Relaxed structures: amorphous Al39Si31Hf21Zr9 oxynitride with 44% N

A learned potential made each cell by melting and quenching, and DFT then relaxed it at 0 K.

A cell of the glass, with its volume free (Al16Hf8N26O33Si12Zr4), relaxed in r2SCAN+rVV10:
99
Lattice="10.5402 0 0 0 10.5402 0 0 0 10.5402" pbc="T T T"
N 0.231 8.439 0.063
O 5.178 3.045 0.321
Zr 6.051 1.087 0.358
N 4.372 10.327 0.388
Al 8.667 6.307 0.855
O 10.453 5.85 1.001
Hf 3.548 4 1.244
O 1.384 0.077 1.309
Al 0.502 1.75 1.282
O 5.651 8.129 1.319
N 2.05 2.711 1.431
N 7.773 4.776 1.4
Al 7.171 9.083 1.524
Si 8.223 3.104 1.609
Al 3.1 10.351 1.684
N 2.367 5.747 1.889
Al 10.128 8.66 1.852
N 8.429 7.8 1.987
O 5.177 5.286 2.069
O 6.641 0.121 2.238
N 9.653 2.505 2.312
Hf 4.063 6.998 2.282
Si 0.748 5.893 2.452
O 3.129 8.807 2.617
O 9.499 10.135 2.613
N 6.842 2.714 2.679
Al 6.637 4.7 3.048
N 0.566 7.503 2.976
Al 2.436 2.222 3.171
N 3.469 0.715 3.257
O 3.856 3.333 3.344
O 0.116 4.839 3.487
Zr 8.496 1.006 3.599
Hf 5.374 1.591 3.652
Al 8.339 7.585 3.847
O 7.495 6.042 4.044
O 0.985 2.266 4.088
Si 10.295 3.359 4.132
Al 3.131 9.682 4.183
N 4.129 6.872 4.321
O 8.675 3.085 4.61
Si 0.667 7.918 4.589
O 6.843 8.364 4.579
N 6.72 0.635 4.814
O 5.748 4.644 4.805
O 1.449 9.4 4.876
Al 4.16 3.912 5.028
O 9.624 8.098 5.026
O 4.548 9.455 5.155
Si 6.128 9.679 5.314
Hf 5.928 6.58 5.37
O 4.61 2.274 5.5
O 2.775 4.819 5.483
N 9.222 0.572 5.558
Si 3.066 6.421 5.555
N 1.438 6.934 5.739
N 10.517 3.784 5.881
Al 8.669 3.494 6.451
Zr 0.014 10.081 6.455
Al 7.691 0.787 6.579
O 4.107 6.758 6.835
O 7.165 2.55 6.901
Hf 0.436 5.523 6.908
N 6.578 9.792 6.941
N 1.209 1.248 7.078
Si 0.552 2.793 7.169
O 6.879 6.89 7.222
O 3.849 0.367 7.317
O 8.788 5.178 7.338
Hf 5.181 2.348 7.426
N 4.397 4.155 7.642
O 9.594 2.719 7.941
N 9.729 8.8 7.935
N 1.426 4.032 7.952
Si 2.494 0.852 8.091
Al 5.121 9.98 8.079
O 8.392 0.476 8.257
Si 7.719 6 8.341
Si 2.98 3.85 8.547
Hf 7.695 9.086 8.607
O 0.64 6.554 8.743
O 3.132 2.198 8.833
Zr 4.717 6.233 8.763
O 5.778 0.967 8.872
N 5.479 8.456 9.034
O 2.012 10.166 9.005
N 6.492 5.239 9.21
Si 10.094 7.749 9.179
Al 8.987 1.741 9.31
N 8.557 6.976 9.535
N 3.171 4.952 9.839
O 10.382 1.135 10.226
Al 0.807 10.139 10.233
N 7.833 2.511 10.528
Al 6.65 4.051 10.538
Hf 1.85 6.457 10.49
N 3.535 7.498 10.514
Si 4.727 8.713 10.539
O 7.437 9.86 10.479

A cell of the glass, with its volume free (Al15Hf9N27O34Si13Zr4), relaxed in r2SCAN+rVV10:
102
Lattice="10.5933 0 0 0 10.5933 0 0 0 10.5933" pbc="T T T"
Hf 8.787 3.571 0.056
N 4.639 2.748 0.457
O 10.209 0.609 0.6
O 3.741 7.368 0.589
Zr 5.529 8.813 0.996
O 10.015 7.155 1.061
Hf 0.416 9.202 1.125
O 1.731 3.714 1.362
N 7.145 7.259 1.393
Al 5.825 1.327 1.506
O 7.427 2.23 1.528
O 2.928 0.874 1.704
Hf 0.904 1.77 1.661
N 9.757 3.284 1.964
Zr 3.755 3.722 2.107
Hf 0.175 5.14 2.128
Si 3.244 7.214 2.185
Si 8.738 7.464 2.186
O 1.924 8.164 2.405
N 5.913 10.248 2.448
N 2.814 5.649 2.567
N 9.183 9.047 2.579
Si 8.414 2.581 2.835
O 5.463 4.854 2.789
Al 6.019 6.553 2.763
N 0.799 10.472 2.833
N 4.694 7.927 2.858
O 4.787 2.043 3.002
N 9.157 6.135 3.145
Si 3.408 1.144 3.258
Si 9.788 10.375 3.411
N 2.221 2.353 3.547
N 9.016 1.257 3.701
Si 5.111 9.471 3.692
O 7.756 3.58 3.906
O 0.724 5.131 4.148
N 3.646 10.322 4.187
Al 6.417 4.564 4.356
Al 2.446 5.554 4.392
O 6.611 6.402 4.395
Zr 1.809 9.017 4.409
Al 10.048 6.201 4.704
O 0.112 7.824 4.835
N 2.872 7.132 5.082
O 5.959 9.18 5.061
Si 1.965 2.843 5.153
O 10.27 10.322 5.159
Al 9.696 1.559 5.422
O 2.782 4.202 5.418
O 5.576 3.996 5.726
Al 6.708 7.488 5.81
N 0.416 2.762 5.959
Al 9.814 8.797 5.958
O 5.487 1.406 6.07
O 2.665 1.667 6.09
N 8.095 8.606 6.406
Hf 3.889 0.125 6.534
O 9.872 5.744 6.456
N 2.48 9.175 6.48
N 8.381 1.584 6.627
Si 3.341 7.681 6.575
Hf 7.163 10.512 6.57
Si 5.396 2.869 6.835
O 7.224 6.046 6.803
O 5.11 7.458 6.759
Al 10.549 4.154 7.082
O 10.493 8.518 7.519
Si 8.533 5.69 7.591
O 5.483 10.03 7.625
Si 8.116 2.602 7.93
O 4.071 3.14 7.85
Hf 1.627 1.902 7.963
N 8.942 4.098 8.045
N 6.475 2.858 8.186
O 0.277 0.486 8.295
O 1.204 3.97 8.315
N 3.356 7.475 8.332
N 2.986 0.387 8.365
Si 5.075 7.322 8.445
Al 8.863 8.577 8.367
Zr 1.524 9.289 8.566
N 7.986 10.207 8.611
N 8.679 6.761 8.975
O 5.467 5.857 9.095
Al 6.289 9.989 9.178
O 8.792 2.005 9.394
Hf 5.145 3.856 9.43
Al 9.502 0.321 9.526
N 6.095 8.154 9.514
Al 2.792 6.64 9.841
O 1.197 7.318 9.769
O 9.992 9.136 9.863
O 2.905 4.895 10.013
Al 10.236 6.562 9.987
N 1.707 2.223 10.075
Si 1.496 3.945 10.104
Al 7.058 6.531 10.122
Hf 3.412 0.887 10.315
O 7.214 4.735 10.496
N 10.572 4.809 10.496
O 2.046 9.809 10.535
N 5.385 0.126 10.565

A cell of the glass, with its volume free (Al16Hf8N26O33Si13Zr3), relaxed in r2SCAN+rVV10:
99
Lattice="10.5132 0 0 0 10.5132 0 0 0 10.5132" pbc="T T T"
O 9.138 1.434 0.086
N 6.888 3.012 0.219
O 1.322 0.537 0.316
Si 0.795 3.898 0.374
O 6.967 5.7 0.435
Si 5.701 9.876 0.438
O 2.125 4.81 0.823
O 4.335 6.888 0.913
Al 2.615 9.976 1.015
Si 5.333 2.999 1.064
O 7.225 10.351 1.069
Al 7.537 1.613 1.249
Si 0.296 8.053 1.16
N 1.946 8.373 1.239
Al 10.413 0.934 1.403
O 9.853 9.435 1.428
O 0.468 2.862 1.62
Si 6.507 5.261 1.963
N 5.092 4.361 2.081
Hf 2.372 6.506 2.069
O 5.202 9.456 2.091
N 5.816 1.768 2.201
N 0.207 6.771 2.255
Al 8.335 9.707 2.281
Al 4.934 7.688 2.388
O 8.763 1.034 2.519
O 3.118 0.272 2.592
O 6.448 6.736 2.74
O 7.51 4.357 2.904
Al 4.878 0.468 3.075
O 0.557 0.672 3.186
Al 0.92 3.525 3.302
O 2.382 2.565 3.52
N 3.622 7.3 3.533
Si 2.097 0.996 3.685
N 7.796 8.893 3.775
Hf 5.677 3.229 3.89
N 1.635 5.132 3.901
Al 0.191 6.429 4.04
Al 9.574 1.438 4.087
Al 7.484 7.079 4.197
N 9.976 3.139 4.274
Al 8.568 4.231 4.381
N 5.082 1.331 4.713
N 8.964 6.028 4.737
O 4.238 4.102 4.993
Si 2.979 7.463 5.066
N 1.256 7.71 5.075
O 2.361 0.561 5.189
Si 2.651 4.638 5.206
Si 8.119 9.508 5.304
N 7.166 3.319 5.364
N 8.804 0.553 5.501
N 6.451 6.87 5.754
O 3.988 8.496 5.917
O 3.181 6.046 5.985
O 9.174 8.415 5.973
Zr 6.347 1.208 6.288
Si 0.311 8.339 6.284
N 2.141 3.552 6.436
Si 5.584 8.176 6.406
N 6.773 9.512 6.401
Hf 3.375 1.743 6.494
Hf 8.378 6.409 6.927
O 0.675 9.777 6.859
Al 9.941 0.42 6.978
O 4.686 0.222 7.137
Al 7.679 3.672 7.078
Hf 4.92 4.792 7.096
N 5.109 2.732 7.399
N 9.225 4.588 7.51
O 10.505 7.253 7.487
Hf 0.659 3.946 7.814
N 6.76 5.144 8.01
N 10.399 1.793 8.14
N 5.268 8.12 8.114
O 2.566 0.794 8.168
N 7.61 2.328 8.337
Hf 3.639 9.501 8.337
O 8.763 10.414 8.356
O 8.05 7.47 8.59
O 2.19 8.173 8.603
Hf 7.137 9.147 8.619
O 1.316 5.601 8.763
N 4.11 5.246 8.888
Si 0.94 7.154 8.85
Si 8.928 1.458 8.961
Al 5.769 2.187 9.172
Al 1.379 1.409 9.261
O 6.065 0.345 9.552
N 1.584 3.165 9.574
Zr 8.026 4.433 9.668
Zr 5.402 6.579 9.665
Al 3.208 4.042 9.935
O 0.001 7.598 10.097
N 4.308 2.638 10.32
O 9.872 4.483 10.435
O 6.305 8.452 10.422
O 4.021 9.893 10.414

A cell of the glass, with its volume free (Al16Hf9N26O33Si12Zr3), relaxed in r2SCAN+rVV10:
99
Lattice="10.5746 0 0 0 10.5746 0 0 0 10.5746" pbc="T T T"
Al 10.343 0.841 0.018
O 6.815 4.99 0.044
O 3.336 8.402 0.074
Hf 5.314 9.094 0.28
N 3.956 4.848 0.408
O 8.502 2.796 0.481
N 7.315 8.581 0.553
N 1.252 3.974 0.698
Al 3.561 6.688 0.682
Si 7.653 10.231 1.025
N 5.985 0.263 1.087
O 5.199 7.207 1.103
Zr 7.184 6.542 1.182
O 5.517 2.999 1.366
N 9.131 5.192 1.55
Si 0.911 9.936 1.609
N 0.124 0.825 1.867
O 2.284 6.629 1.864
Si 5.466 1.502 2.11
Zr 7.582 3.633 2.125
Al 4.686 4.451 2.139
O 0.123 8.546 2.22
O 2.272 9.538 2.507
Hf 1.624 4.585 2.636
N 8.205 10.091 2.639
N 6.281 5.25 2.691
N 4.141 1.265 3.099
Al 1.579 7.704 3.068
Si 9.491 5.586 3.165
O 8.408 7.013 3.153
Al 9.2 8.66 3.191
N 6.704 1.883 3.289
N 3.446 4.355 3.434
Al 10.532 1.622 3.535
O 0.399 3.298 3.45
Al 2.727 0.297 3.586
N 0.441 6.097 3.736
Si 7.753 0.642 3.821
N 8.529 4.442 4.054
O 5.042 8.578 4.051
O 1.259 0.835 4.413
Hf 7.059 5.863 4.523
N 9.018 1.392 4.7
N 2.392 7.783 4.768
O 9.736 8.761 4.792
Hf 5.073 1.282 4.959
N 6.78 10.445 5.105
Al 3.917 4.558 5.17
Si 3.746 8.7 5.155
Si 6.159 8.872 5.26
N 3.399 10.393 5.302
O 5.291 5.696 5.466
O 7.144 7.627 5.529
Hf 1.205 6.398 5.69
O 4.685 3.043 5.754
Zr 8.718 3.303 5.947
Al 1.668 0.277 6.056
Al 8.222 0.571 6.342
N 2.706 5.245 6.383
Si 9.886 8.754 6.404
O 7.722 5.169 6.484
N 4.94 8.577 6.512
O 0.708 9.559 6.674
N 7.156 2.112 6.815
O 10.53 3.696 6.838
N 10.165 7.073 6.946
N 8.575 9.549 7.162
N 1.715 1.587 7.339
Hf 5.832 6.52 7.304
O 9.447 1.546 7.39
O 4.626 1.126 7.5
Al 5.547 2.786 7.452
Si 0.293 2.33 7.731
Al 4.722 9.904 7.777
Si 3.441 5.299 7.916
Al 8.77 5.696 7.924
N 4.996 4.491 8.076
O 4.124 6.764 8.339
Al 3.072 1.378 8.477
O 7.474 6.907 8.452
O 8.569 3.98 8.637
Al 0.187 7.265 8.72
O 1.769 7.871 8.763
O 3.223 10.135 8.774
O 2.283 4.793 8.945
Hf 8.01 2.115 9.043
Hf 8.108 8.931 9.043
O 5.901 9.416 8.966
O 10.127 5.72 9.193
O 6.096 2.537 9.278
O 10.562 2.291 9.421
Si 2.217 9.114 9.649
O 9.746 8.241 9.678
O 3.204 2.483 9.808
Al 5.449 4.093 9.928
N 8.542 0.273 10.208
Si 2.617 3.936 10.31
Hf 9.942 4.212 10.479
N 1.142 10.071 10.5

A cell of the glass, with its volume free (Al15Hf8N25O33Si12Zr4), relaxed in r2SCAN+rVV10:
97
Lattice="10.6229 0 0 0 10.6229 0 0 0 10.6229" pbc="T T T"
N 10.074 7.348 0.06
O 2.22 8.493 0.056
Si 9.6 5.689 0.174
Si 6.848 6.307 0.197
O 2.963 5.83 0.335
Al 1.389 6.873 0.332
O 5.446 2.185 0.549
Al 0.041 0.704 0.711
O 0.404 5.169 0.892
N 8.146 5.609 1.002
O 8.834 1.019 1.089
O 5.752 7.097 1.137
Al 0.74 3.447 1.21
Al 4.473 5.732 1.2
Al 2.087 9.362 1.621
O 3.754 10.148 1.764
O 2.183 2.858 2.013
Si 5.768 2.883 2.032
N 1.019 0.148 2.09
N 4.769 4.217 2.171
O 7.376 3.432 2.293
O 1.638 7.702 2.353
Al 8.604 2.145 2.47
N 10.244 2.935 2.576
O 3.989 6.778 2.725
Al 7.944 5.222 2.808
N 5.834 1.474 2.943
Al 5.638 7.461 2.901
Al 3.215 3.882 3.012
O 2.045 5.192 3.371
Si 2.492 6.774 3.413
Hf 1.509 1.448 3.525
N 6.845 6.372 3.549
O 5.617 8.953 3.746
Hf 4.655 10.608 3.673
Si 10.399 3.955 3.916
N 9.377 5.23 4.044
O 8.363 1.637 4.166
O 3.402 2.727 4.329
O 2.793 0.113 4.453
Al 6.626 1.755 4.555
O 2.653 7.271 4.94
O 0.429 0.393 5.014
N 0.558 3.056 5.086
O 6.4 3.381 5.203
Al 6.915 6.789 5.231
N 5.404 0.864 5.578
Al 9.327 6.073 5.739
Hf 9.559 1.505 5.814
O 8.404 7.855 5.755
O 5.347 6.791 5.966
Hf 4.335 3.016 6.104
Al 3.632 6.45 6.157
Al 1.329 4.215 6.335
O 8.545 10.494 6.259
Zr 1.913 0.07 6.377
N 3.137 4.666 6.438
Si 7.254 3.958 6.543
N 7.678 5.602 6.486
N 0.174 5.657 6.639
Si 8.216 9.058 6.887
O 3.467 9.475 6.944
N 8.564 2.941 6.984
O 2.916 1.75 7.055
Hf 5.171 10.47 7.275
N 5.815 4.081 7.515
O 0.223 1.059 7.618
N 6.654 9.022 7.595
O 1.158 9.47 7.872
Zr 6.045 6.231 7.95
N 3.981 6.817 8.024
N 1.136 3.729 8.231
N 9.307 8.921 8.237
Si 0.306 5.416 8.298
O 5.333 1.341 8.584
Si 10.407 10.273 8.579
Hf 2.812 8.421 8.731
Al 2.357 2.267 8.75
Hf 9.668 2.874 8.75
Zr 3.046 5.215 8.908
N 1.419 6.5 9.016
O 9.054 0.791 9.054
N 9.543 4.95 9.247
O 3.672 3.312 9.338
Si 6.398 9.052 9.35
Hf 5.76 3.217 9.396
N 4.695 9.203 9.417
Si 9.052 7.997 9.595
O 2.773 0.809 9.687
N 7.361 7.532 9.66
O 7.715 2.559 9.892
N 5.727 5.298 9.981
O 0.138 10.1 10.136
Si 7.948 0.937 10.269
N 6.832 10.344 10.35
O 0.297 2.328 10.523
Zr 4.499 0.326 10.572

A cell of the glass, with its volume free (Al16Hf8N26O33Si12Zr4), relaxed in r2SCAN+rVV10:
99
Lattice="10.5502 0 0 0 10.5502 0 0 0 10.5502" pbc="T T T"
Hf 10.406 5.184 0.27
N 0.184 0.928 0.377
Si 7.279 8.763 0.525
Si 1.054 2.386 0.607
N 8.344 10.137 0.566
Hf 6.799 4.002 0.735
N 1.868 5.293 0.78
N 3.468 9.332 0.845
Al 5.015 10.424 0.834
O 4.364 6.631 1.143
O 8.186 7.607 1.218
O 8.069 2.597 1.318
Al 9.977 7.799 1.294
Si 9.75 0.027 1.464
N 2.548 2.65 1.541
Si 4.524 8.094 1.648
N 5.984 8.982 1.609
N 0.142 3.449 1.674
O 5.111 1.006 2.111
Si 1.757 4.152 2.06
N 9.956 6.188 2.202
N 0.058 9.248 2.196
O 5.298 3.719 2.281
Al 4.114 2.366 2.508
Al 9.277 2.66 2.578
O 7.043 5.419 2.625
Al 8.255 6.68 2.752
O 9.39 0.81 2.905
Hf 2.119 9.143 3.079
O 4.117 8.328 3.207
Si 5.732 4.832 3.414
Al 0.566 6.176 3.58
N 1.725 4.674 3.679
O 1.964 7.231 3.702
O 4.587 5.828 3.789
N 3.3 0.013 3.87
O 8.367 8.006 3.875
Zr 5.231 9.972 4.005
Hf 9.593 9.503 4.236
O 3.949 2.582 4.319
N 9.086 3.186 4.321
Al 3.029 5.875 4.567
N 6.675 0.75 4.813
O 6.192 4.102 4.827
Al 2.774 1.385 4.872
O 1.093 1.91 4.861
N 0.959 9.459 4.947
Al 8.275 1.731 5.034
Hf 0.305 3.813 5.089
N 10.372 5.918 5.228
Al 4.67 3.443 5.769
N 9.349 0.4 5.87
O 3.376 4.611 5.889
O 4.925 9.331 6.024
Al 0.663 0.624 6.086
O 3.24 6.986 6.051
Zr 2.532 8.849 6.346
Si 6.347 1.159 6.445
Al 7.148 4.248 6.396
N 2.5 0.517 6.492
O 7.43 2.493 6.502
O 8.749 8.439 6.539
Hf 9.808 6.695 6.873
N 4.852 1.801 7.003
Si 8.632 9.972 7.11
N 0.472 3.619 7.154
O 8.105 5.506 7.23
Al 4.023 5.785 7.21
N 5.586 4.48 7.343
O 0.858 8.006 7.367
N 7.065 0.014 7.537
Si 3.531 0.846 7.771
O 5.308 7.058 7.775
O 0.5 1.091 7.961
Hf 5.593 9.042 8.01
Si 10.393 2.564 8.337
Si 1.445 4.375 8.398
N 3.689 9.743 8.383
N 3.058 4.777 8.567
O 0.477 5.751 8.595
O 9.253 9.998 8.627
O 8.87 2.311 8.756
Zr 4.667 3.344 8.865
Hf 6.676 5.945 8.858
O 3.249 1.804 9.046
Al 1.134 7.461 9.06
Al 0.207 0 9.328
N 2.912 7.343 9.415
Zr 7.619 0.976 9.65
N 0.751 3.295 9.639
O 6.891 8.028 9.578
O 1.358 9.318 9.579
Si 2.967 8.967 9.793
O 5.852 10.411 9.837
O 6.262 2.498 9.97
N 5.346 4.986 10.05
O 8.15 5.123 10.234
O 10.408 7.288 10.276
Al 3.44 5.851 10.372
